Relaxed structures: I4/mmm In(101) on Fm-3m Ac(111)

4 cells of In(101) on 3 of Ac(111), with [1-1-1] along [1-21]; the film is strained by +4.8% and +4.1% in the plane and −7.5% along its normal. The learned potential PET-MAD placed the film on the substrate, for up to three pairs of terminations. DFT then relaxed up to 6 Å on each side of the interface, with the rest of the substrate held and the rest of the film rigid, and the same atoms of each slab alone.

The interface (Ac12In20), relaxed in r2SCAN+rVV10:
32
Lattice="0 6.9286 0 -6.0004 -3.4643 0 0 0 35.84" pbc="T T F"
Ac -4.032 0.014 6.819
Ac -0.032 0.014 6.819
Ac -2.032 3.478 6.819
Ac -4.016 -2.311 9.912
Ac -2.015 1.153 9.912
Ac -0.015 4.617 9.912
Ac -2.034 -1.144 13.201
Ac -4.038 2.342 13.243
Ac -0.032 2.33 13.211
Ac -3.934 -0.013 16.416
Ac -0.137 0.065 16.484
Ac -1.987 3.507 16.475
In -5.611 -0.113 19.266
In -2.21 1.541 19.265
In -4.356 3.719 19.275
In -1.878 5.514 19.251
In -0.651 0.123 21.579
In -3.977 -1.461 21.703
In -4.039 1.705 21.693
In -1.214 3.551 21.711
In -5.985 -1.712 24.121
In -2.985 0.02 24.121
In -5.985 1.752 24.121
In -2.985 3.485 24.121
In -4.993 0.027 26.588
In -1.993 1.76 26.588
In -4.993 3.492 26.588
In -1.993 5.224 26.588
In -4 -1.69 29.18
In -1 0.042 29.18
In -4 1.775 29.18
In -1 3.507 29.18

The strained slab of I4/mmm In(101) alone (In20), relaxed in r2SCAN+rVV10:
20
Lattice="0 6.9286 0 -6.0004 -3.4643 0 0 0 24" pbc="T T F"
In -4.93 0.171 6.992
In -1.896 1.885 6.988
In -4.864 3.635 6.991
In -1.898 5.387 6.989
In -3.921 -1.583 9.538
In -0.895 0.136 9.537
In -3.92 1.853 9.537
In -0.947 3.6 9.538
In -5.938 -1.615 12
In -2.938 0.117 12
In -5.938 1.849 12
In -2.938 3.581 12
In -4.946 0.124 14.467
In -1.946 1.856 14.467
In -4.946 3.589 14.467
In -1.946 5.321 14.467
In -3.953 -1.593 17.059
In -0.953 0.139 17.059
In -3.953 1.871 17.059
In -0.953 3.603 17.059
